Relaxed point defects in BaAlGeN3 (P21)

Each is one defect in a periodic cell, named by the atoms that it adds and removes. Nearby atoms may have rearranged, and its site needn't be the most stable one. Unless it was free, the lattice is the bulk crystal's, which may come from another functional.

One N vacancy (Al12Ba12Ge12N35, charge +3), loosely relaxed in r2SCAN:
71
Lattice="-9.0225 0 -5.089 0 -10.7438 0 0.0145 -5.3719 10.1513" pbc="T T T"
Ge -8.158 -2.666 -3.285
Ge -8.226 -8.011 -2.85
N -8.335 -11.608 -2.651
N -8.325 -6.206 -2.653
N -6.691 -8.916 -2.486
N -5.314 -6.217 -2.456
N -6.676 -3.546 -2.478
N -5.322 -0.845 -2.45
Ge -6.864 -10.752 -1.823
Al -5.113 -7.971 -1.807
Ge -6.813 -5.323 -1.813
Al -5.112 -2.625 -1.832
Ba -7.936 -2.689 -0.167
Ba -4.073 -10.756 -0.024
N -7.148 -10.728 -0.026
N -1.035 -10.67 -0.017
N -4.903 -8.064 0.009
Ba -2.056 -8.061 0.015
N -7.146 -5.36 -0.023
N -1.042 -5.448 -0.011
Ba -4.068 -5.345 -0.008
N -4.924 -2.701 -0.001
Ba -1.935 -2.68 0.004
Ba -7.95 -8.044 0.178
Al -6.851 -10.677 1.792
Al -0.875 -10.715 1.802
Ge -5.148 -8.025 1.828
Al -6.884 -5.324 1.802
Al -0.903 -5.305 1.803
Ge -5.132 -2.639 1.806
N -5.323 -11.6 2.439
N -0.734 -8.918 2.449
N -5.33 -6.223 2.437
N -0.674 -3.538 2.434
N -6.686 -8.916 2.453
N -6.691 -3.537 2.477
N -8.302 -11.57 2.642
N -2.31 -11.593 2.613
N -3.675 -8.91 2.621
N -8.313 -6.229 2.625
N -2.313 -6.215 2.631
N -3.682 -3.541 2.615
Al -8.204 -13.357 2.799
Ge -3.847 -10.711 3.246
Al -2.121 -2.625 3.24
Al -8.12 -8.004 3.267
Al -2.171 -7.97 3.288
Ge -3.862 -5.337 3.254
Ba -7.038 -10.686 5.043
Ba -7.062 -5.423 5.049
Ba -4.868 -13.415 5.07
N -1.921 -13.434 5.074
N -4.11 -10.742 5.055
Ba -1.081 -10.747 5.061
N -7.828 -8.069 5.072
Ba -4.898 -8.05 5.095
N -1.848 -8.057 5.088
N -4.124 -5.359 5.062
Ba -1.087 -5.36 5.065
Ge -2.184 -13.386 6.879
Al -3.868 -10.671 6.878
Ge -2.131 -8.03 6.9
Al -3.875 -5.308 6.884
N -3.699 -14.275 7.522
N -2.312 -11.599 7.52
N -3.665 -8.906 7.523
N -2.315 -6.229 7.531
N -0.714 -14.293 7.698
N -0.656 -8.915 7.725
Ge -0.859 -10.709 8.333
Ge -0.839 -5.365 8.323

One N vacancy (Al12Ba12Ge12N35, charge +1), loosely relaxed in r2SCAN:
71
Lattice="-9.0225 0 -5.089 0 -10.7438 0 0.0145 -5.3719 10.1513" pbc="T T T"
Ge -8.161 -8.028 -3.33
Ge -8.16 -2.655 -3.276
N -8.336 -11.603 -2.645
N -8.333 -6.221 -2.635
N -6.68 -8.922 -2.467
N -6.688 -3.54 -2.461
N -5.314 -6.217 -2.443
N -5.316 -0.851 -2.441
Ge -6.862 -10.716 -1.831
Al -5.128 -7.995 -1.819
Ge -6.86 -5.344 -1.828
Al -5.127 -2.628 -1.823
Ba -7.935 -2.685 -0.081
Ba -4.073 -10.756 -0.022
N -7.152 -10.744 -0.017
N -1.086 -10.713 -0.005
Ba -7.953 -8.054 -0.047
N -4.883 -8.07 0.003
Ba -2.012 -8.061 0.039
N -7.133 -5.355 -0.015
Ba -4.081 -5.359 -0.018
N -1.094 -5.413 0.001
N -4.909 -2.701 0.009
Ba -1.934 -2.682 0.022
Al -6.871 -10.668 1.797
Al -0.874 -10.673 1.822
Ge -5.157 -8.026 1.814
Al -6.889 -5.326 1.805
Al -0.872 -5.315 1.825
Ge -5.142 -2.642 1.818
N -5.324 -11.592 2.434
N -6.696 -8.903 2.428
N -5.328 -6.223 2.436
N -0.683 -3.528 2.438
N -0.678 -8.904 2.46
N -6.691 -3.539 2.479
N -2.305 -11.588 2.635
N -3.675 -8.906 2.627
N -8.322 -6.215 2.631
N -2.309 -6.213 2.646
N -3.686 -3.533 2.637
N -8.303 -11.577 2.66
Al -8.171 -13.361 3.031
Al -8.124 -7.997 3.237
Ge -3.849 -10.709 3.254
Al -2.113 -7.991 3.269
Ge -3.857 -5.339 3.255
Al -2.12 -2.621 3.261
Ba -4.911 -13.42 5.094
N -1.887 -13.441 5.086
N -4.126 -10.75 5.062
Ba -7.055 -10.707 5.066
Ba -1.068 -10.733 5.062
N -7.853 -8.063 5.065
Ba -4.9 -8.055 5.082
N -1.876 -8.062 5.094
Ba -7.077 -5.397 5.062
N -4.137 -5.364 5.063
Ba -1.068 -5.376 5.067
Ge -2.16 -13.388 6.89
Al -3.872 -10.677 6.884
Ge -2.136 -8.03 6.903
Al -3.877 -5.31 6.884
N -3.682 -14.277 7.518
N -2.309 -11.593 7.514
N -3.676 -8.907 7.525
N -2.315 -6.225 7.525
N -0.693 -14.281 7.727
N -0.668 -8.915 7.729
Ge -0.858 -10.71 8.346
Ge -0.845 -5.353 8.338

One N vacancy (Al12Ba12Ge12N35, charge -1), loosely relaxed in r2SCAN:
71
Lattice="-9.0225 0 -5.089 0 -10.7438 0 0.0145 -5.3719 10.1513" pbc="T T T"
Ge -8.169 -2.642 -3.263
Ge -7.978 -7.909 -3.222
N -8.381 -6.054 -2.717
N -8.322 -11.615 -2.618
N -5.268 -0.945 -2.493
N -5.319 -6.191 -2.421
N -6.695 -3.531 -2.439
Ge -6.776 -10.678 -1.776
Al -5.17 -7.979 -1.828
Ge -6.899 -5.323 -1.834
Al -5.117 -2.659 -1.821
Ba -7.918 -8.165 -0.082
Ba -4.097 -10.722 -0.042
N -1.113 -10.745 0.008
N -4.946 -8.089 -0.015
N -7.16 -5.427 -0.023
Ba -4.069 -5.404 -0.035
N -1.195 -5.326 -0.022
Ba -7.959 -2.691 -0.03
N -4.847 -2.732 -0.003
Ba -1.952 -2.651 0.014
N -7.098 -10.961 0.064
Ba -1.824 -8.047 0.079
Al -6.881 -10.724 1.841
Al -0.828 -10.66 1.845
Ge -5.164 -8.033 1.811
Al -6.893 -5.323 1.79
Al -0.918 -5.243 1.791
Ge -5.158 -2.66 1.791
N -6.696 -8.919 2.432
N -5.325 -6.228 2.415
N -6.71 -3.533 2.405
N -0.726 -3.48 2.418
N -5.307 -11.614 2.464
N -0.609 -8.876 2.473
N -3.665 -8.896 2.613
N -2.307 -6.21 2.632
N -3.689 -3.535 2.631
N -8.342 -11.577 2.662
N -2.291 -11.563 2.655
N -8.309 -6.209 2.655
Al -8.143 -13.366 3.232
Al -8.126 -7.996 3.249
Ge -3.857 -5.345 3.243
Ge -3.841 -10.7 3.252
Al -2.084 -7.992 3.261
Al -2.135 -2.604 3.264
N -7.936 -13.421 5.049
Ba -4.965 -13.417 5.031
N -4.137 -5.379 5.044
Ba -1.029 -5.385 5.047
N -1.902 -13.444 5.086
Ba -1.049 -10.764 5.07
Ba -7.087 -10.727 5.059
N -4.131 -10.741 5.059
N -7.874 -8.069 5.071
Ba -4.938 -8.05 5.098
N -1.859 -8.069 5.083
Ba -7.094 -5.364 5.101
Ge -2.186 -13.41 6.892
Al -3.875 -10.686 6.877
Ge -2.133 -8.029 6.889
Al -3.884 -5.342 6.862
N -3.78 -14.285 7.462
N -2.327 -11.609 7.507
N -3.659 -8.929 7.514
N -2.296 -6.216 7.499
N -0.71 -14.283 7.715
N -0.665 -8.904 7.709
Ge -0.868 -10.702 8.336
Ge -0.841 -5.34 8.344

One N vacancy (Al12Ba12Ge12N35, charge -3), loosely relaxed in r2SCAN:
71
Lattice="-9.0225 0 -5.089 0 -10.7438 0 0.0145 -5.3719 10.1513" pbc="T T T"
Ge -8.232 -2.694 -3.274
Ge -7.978 -8.076 -3.229
N -8.381 -6.127 -2.688
N -8.451 -11.73 -2.627
N -6.702 -3.558 -2.468
N -5.287 -0.904 -2.521
N -5.271 -6.189 -2.383
Ge -6.736 -10.444 -1.831
Ge -6.881 -5.365 -1.841
Al -5.139 -2.626 -1.843
Al -5.134 -8.028 -1.716
Ba -7.822 -8.16 -0.151
Ba -4.18 -10.681 -0.071
Ba -7.917 -2.636 -0.089
N -7.077 -10.884 0.042
N -1.139 -10.773 -0.021
N -7.135 -5.398 -0.02
Ba -4.053 -5.372 -0.026
N -1.177 -5.35 -0.021
N -4.873 -2.693 -0.013
Ba -1.97 -2.646 0.023
Ba -1.828 -8.073 0.062
N -4.675 -7.939 0.106
Al -6.887 -10.693 1.831
Al -0.881 -10.709 1.824
Al -6.898 -5.312 1.799
Al -0.918 -5.315 1.799
Ge -5.167 -2.643 1.791
Ge -5.124 -7.991 1.856
N -6.69 -8.894 2.419
N -0.737 -8.91 2.401
N -0.775 -3.573 2.425
N -6.715 -3.518 2.374
N -5.343 -11.613 2.486
N -5.353 -6.2 2.481
N -8.336 -11.566 2.65
N -2.349 -11.588 2.645
N -8.314 -6.212 2.64
N -2.335 -6.232 2.639
N -3.711 -3.526 2.641
N -3.717 -8.903 2.73
Al -8.134 -13.368 3.212
Al -8.13 -7.998 3.235
Ge -3.873 -10.715 3.276
Al -2.118 -8.011 3.262
Ge -3.864 -5.333 3.256
Al -2.138 -2.616 3.26
N -7.923 -13.429 5.015
Ba -0.985 -10.737 5.017
Ba -0.991 -5.385 5.025
Ba -4.985 -13.432 5.099
N -1.849 -13.42 5.066
Ba -7.105 -10.77 5.082
N -4.157 -10.763 5.082
N -7.892 -8.117 5.055
N -1.833 -8.072 5.078
Ba -4.977 -8.047 5.114
N -4.118 -5.36 5.056
Ba -7.126 -5.408 5.181
Ge -2.145 -13.397 6.87
Al -3.863 -10.679 6.886
Ge -2.126 -8.023 6.877
Al -3.865 -5.319 6.871
N -3.707 -14.265 7.47
N -2.297 -11.586 7.476
N -3.667 -8.904 7.503
N -2.287 -6.214 7.476
N -0.678 -14.287 7.692
N -0.683 -8.897 7.732
Ge -0.862 -10.698 8.334
Ge -0.839 -5.339 8.327

One N vacancy (Al12Ba12Ge12N35, charge -2, atomic moments summing to 0.5 μB), loosely relaxed in r2SCAN:
71
Lattice="-9.0225 0 -5.089 0 -10.7438 0 0.0145 -5.3719 10.1513" pbc="T T T"
Ge -8.191 -2.667 -3.27
Ge -7.98 -8.012 -3.25
N -8.376 -6.106 -2.705
N -8.372 -11.665 -2.612
N -6.697 -3.548 -2.454
N -5.284 -0.93 -2.51
N -5.289 -6.186 -2.401
Ge -6.793 -10.606 -1.822
Al -5.141 -7.985 -1.753
Ge -6.889 -5.351 -1.841
Al -5.127 -2.647 -1.831
Ba -7.838 -8.175 -0.152
Ba -4.137 -10.703 -0.056
Ba -7.94 -2.673 -0.061
N -7.083 -10.936 0.045
N -1.122 -10.764 -0.004
N -7.145 -5.413 -0.023
Ba -4.057 -5.385 -0.023
N -1.183 -5.336 -0.018
N -4.857 -2.71 -0.008
Ba -1.962 -2.652 0.018
Ba -1.825 -8.061 0.073
N -4.772 -8.001 0.067
Al -6.886 -10.708 1.828
Al -0.856 -10.683 1.837
Ge -5.137 -8.008 1.847
Al -6.896 -5.317 1.792
Al -0.911 -5.28 1.799
Ge -5.165 -2.65 1.79
N -6.694 -8.906 2.42
N -0.683 -8.896 2.436
N -6.717 -3.523 2.383
N -0.743 -3.52 2.42
N -5.325 -11.61 2.471
N -5.343 -6.21 2.461
N -8.345 -11.566 2.64
N -8.315 -6.207 2.644
N -2.32 -6.217 2.64
N -3.703 -3.529 2.637
N -2.317 -11.58 2.65
N -3.69 -8.901 2.688
Al -8.149 -13.362 3.204
Al -8.128 -7.994 3.236
Ge -3.855 -10.71 3.266
Al -2.102 -8 3.266
Ge -3.86 -5.335 3.256
Al -2.139 -2.613 3.264
N -7.956 -13.408 5.007
Ba -1.01 -5.393 5.043
Ba -4.983 -13.418 5.072
N -1.88 -13.434 5.077
N -4.141 -10.756 5.073
Ba -7.1 -10.748 5.066
Ba -1.022 -10.746 5.054
N -7.88 -8.082 5.062
N -1.842 -8.067 5.085
Ba -4.957 -8.049 5.112
Ba -7.109 -5.37 5.124
N -4.129 -5.364 5.055
Ge -2.172 -13.405 6.882
Al -3.866 -10.681 6.883
Ge -2.128 -8.024 6.887
Al -3.88 -5.328 6.87
N -3.749 -14.275 7.476
N -2.312 -11.598 7.495
N -3.66 -8.916 7.511
N -2.299 -6.214 7.495
N -0.7 -14.289 7.695
N -0.677 -8.899 7.727
Ge -0.866 -10.699 8.338
Ge -0.843 -5.34 8.337

One N vacancy (Al12Ba12Ge12N35, atomic moments summing to 0.5 μB), loosely relaxed in r2SCAN:
71
Lattice="-9.0225 0 -5.089 0 -10.7438 0 0.0145 -5.3719 10.1513" pbc="T T T"
Ge -8.168 -8.032 -3.272
Ge -8.151 -2.652 -3.27
N -8.33 -11.6 -2.644
N -8.367 -6.203 -2.548
N -6.668 -8.922 -2.388
N -5.319 -6.22 -2.435
N -6.686 -3.535 -2.444
N -5.311 -0.854 -2.445
Ge -6.851 -10.72 -1.821
Al -5.119 -7.996 -1.799
Ge -6.865 -5.339 -1.816
Al -5.12 -2.624 -1.822
N -7.136 -10.771 -0.015
Ba -4.058 -10.741 -0.021
N -1.07 -10.698 0
Ba -7.957 -8.056 -0.03
N -4.837 -8.061 0.019
Ba -1.918 -8.051 0.041
N -7.108 -5.375 -0.008
Ba -4.069 -5.363 -0.013
N -1.063 -5.411 0.003
Ba -7.941 -2.686 -0.046
N -4.844 -2.683 -0.01
Ba -1.919 -2.679 0.023
Al -6.874 -10.675 1.794
Al -0.873 -10.67 1.84
Ge -5.147 -8.028 1.822
Al -6.874 -5.328 1.801
Al -0.871 -5.311 1.84
Ge -5.127 -2.645 1.791
N -5.323 -11.595 2.429
N -6.696 -8.903 2.424
N -5.323 -6.229 2.446
N -6.669 -3.538 2.379
N -0.687 -3.516 2.427
N -0.687 -8.935 2.549
N -8.331 -11.575 2.588
N -2.317 -11.592 2.623
N -8.315 -6.213 2.635
N -2.313 -6.218 2.645
N -3.68 -3.538 2.634
N -3.684 -8.907 2.655
Al -8.137 -13.378 3.088
Al -8.118 -7.994 3.246
Ge -3.857 -10.714 3.257
Al -2.124 -7.996 3.292
Ge -3.857 -5.34 3.26
Al -2.124 -2.619 3.254
Ba -4.949 -13.43 5.087
N -1.896 -13.424 5.071
Ba -7.106 -10.781 5.073
N -4.144 -10.766 5.064
Ba -1.058 -10.731 5.06
N -7.843 -8.063 5.071
Ba -4.948 -8.052 5.094
N -1.879 -8.05 5.113
N -4.138 -5.361 5.066
Ba -1.055 -5.375 5.066
Ba -7.117 -5.325 5.067
Ge -2.16 -13.393 6.878
Al -3.881 -10.684 6.885
Ge -2.143 -8.026 6.914
Al -3.878 -5.306 6.885
N -3.685 -14.274 7.514
N -2.319 -11.596 7.523
N -3.683 -8.913 7.515
N -2.321 -6.223 7.543
N -0.681 -14.301 7.643
N -0.673 -8.904 7.744
Ge -0.849 -10.713 8.333
Ge -0.839 -5.336 8.329

One N vacancy (Al12Ba12Ge12N35, charge +2, atomic moments summing to 0.5 μB), loosely relaxed in r2SCAN:
71
Lattice="-9.0225 0 -5.089 0 -10.7438 0 0.0145 -5.3719 10.1513" pbc="T T T"
Ge -8.158 -2.661 -3.285
Ge -8.187 -8.023 -3.113
N -8.334 -11.607 -2.652
N -8.333 -6.213 -2.621
N -5.315 -6.219 -2.453
N -6.68 -3.543 -2.474
N -6.684 -8.919 -2.444
N -5.32 -0.849 -2.446
Ge -6.864 -10.737 -1.825
Al -5.117 -7.982 -1.81
Ge -6.834 -5.332 -1.82
Al -5.119 -2.626 -1.828
Ba -7.939 -2.691 -0.13
Ba -4.077 -10.757 -0.024
N -7.15 -10.744 -0.02
N -1.064 -10.69 -0.008
Ba -7.952 -8.052 0.043
N -4.886 -8.063 0.007
Ba -2.038 -8.061 0.026
N -7.134 -5.356 -0.018
N -1.064 -5.431 -0.003
Ba -4.078 -5.35 -0.013
N -4.914 -2.7 0.003
Ba -1.927 -2.682 0.015
Al -6.861 -10.67 1.794
Al -0.876 -10.695 1.817
Ge -5.155 -8.024 1.82
Al -6.885 -5.329 1.803
Al -0.884 -5.31 1.818
Ge -5.134 -2.641 1.811
N -5.326 -11.597 2.438
N -6.693 -8.907 2.433
N -5.328 -6.222 2.439
N -0.677 -3.531 2.436
N -0.703 -8.918 2.477
N -6.689 -3.54 2.474
N -8.304 -11.572 2.649
N -2.31 -11.59 2.626
N -3.677 -8.908 2.623
N -8.319 -6.22 2.627
N -2.311 -6.212 2.637
N -3.681 -3.535 2.627
Al -8.19 -13.36 2.896
Al -8.123 -8 3.242
Ge -3.851 -10.709 3.25
Al -2.144 -7.979 3.279
Ge -3.859 -5.336 3.255
Al -2.118 -2.622 3.252
Ba -4.884 -13.42 5.082
N -1.903 -13.435 5.082
Ba -7.05 -10.689 5.053
N -4.119 -10.746 5.059
Ba -1.071 -10.742 5.064
N -7.841 -8.067 5.063
Ba -4.9 -8.051 5.087
N -1.868 -8.056 5.091
Ba -7.072 -5.419 5.054
N -4.13 -5.359 5.063
Ba -1.073 -5.366 5.069
Ge -2.174 -13.386 6.885
Al -3.872 -10.672 6.882
Ge -2.133 -8.029 6.903
Al -3.877 -5.309 6.885
N -3.69 -14.277 7.521
N -2.313 -11.595 7.52
N -3.67 -8.906 7.525
N -2.317 -6.227 7.53
N -0.707 -14.289 7.713
N -0.664 -8.917 7.724
Ge -0.859 -10.708 8.34
Ge -0.843 -5.361 8.332
